Crystal record: HfAuCuIn (F-43m)

HfAuCuIn was modelled from HfPdCuIn (F-43m; itself a constructed crystal) by replacing Pd by Au.

Method
The geometry is from r2SCAN (our DFT code, 500 eV cutoff) under symmetry constraints. Values from PBEsol (our DFT code) follow a separate relaxation.

Computing times, on virtual CPUs of a shared AMD EPYC server
Method | k-points | One run
r2SCAN (our DFT code) | 10×10×10 | 40 s on 1 CPU
PBEsol (our DFT code) | 10×10×10 | 28 s on 1 CPU
MS1 (VASP) | 10×10×10 | not given
r2SCAN+rVV10 (VASP) | 10×10×10 | not given
HSE06 (our DFT code) | 8×8×8 | 49 s on 4 CPUs
HISS (our DFT code) | 8×8×8 | 55 s on 4 CPUs
One run is the wall time to compute the 4-atom cell from scratch, at fixed geometry with those k-points, plus any analysis of its bands, orbitals and charges, which differs between methods.

The plasma energy is the unscreened one, from the bands' slopes on the Fermi surface, which was sampled on a fine grid of its own, and not on the k-mesh. It is not the plasmon's energy, which is shifted by transitions between bands. Among metals that have been measured, Drude fits to optical data mostly come within 10% of such values for simple and noble metals. They are up to about 40% lower for transition metals and their compounds, and lower still for strongly correlated ones. Spin-orbit coupling can matter with Au and Hf: in tests on metals with 5d elements, it lowered the plasma energy by 5% typically and 17% at most. The resistivity is only the part that phonons cause in a perfect, ordered crystal, by the Boltzmann equation with harmonic phonons and no thermal expansion. In tests, half of 74 compounds measured 1.1 to 2 times r2SCAN's value, or 1.2 to 2.1 times PBEsol's, in part from their defects. A quarter measured more, carbides often several times as much, and a few about a third less than was computed. Spin-orbit coupling is left out, and can matter with Au or Hf: in tests with Ta, W, Re, Ir and Pt, leaving it out put the resistivity 4 to 36% low.

Properties
Property | r2SCAN | PBEsol
Formation energy (eV/atom) | −0.299 | −0.297
Volume per atom (Å³) | 17.70 | 17.40
Resistivity from phonons at 300 K (mean over directions), in μΩ cm | 21.9 | 20.7
Drude plasma energy (mean over directions), in eV | 5.43 | 5.33

It has no band gap in r2SCAN. It has none in HSE06 or HISS either.

Stability
At 0 K, r2SCAN finds no imaginary vibration in a supercell of 256 atoms.

Structure
The crystal is cubic (F-43m). Its primitive cell in fractional coordinates:
a, b, c = 4.644, 4.644, 4.644 Å; α, β, γ = 60°, 60°, 60°
Cu 0.25 0.25 0.25
Au 0.75 0.75 0.75
In 0.5 0.5 0.5
Hf 0 0 0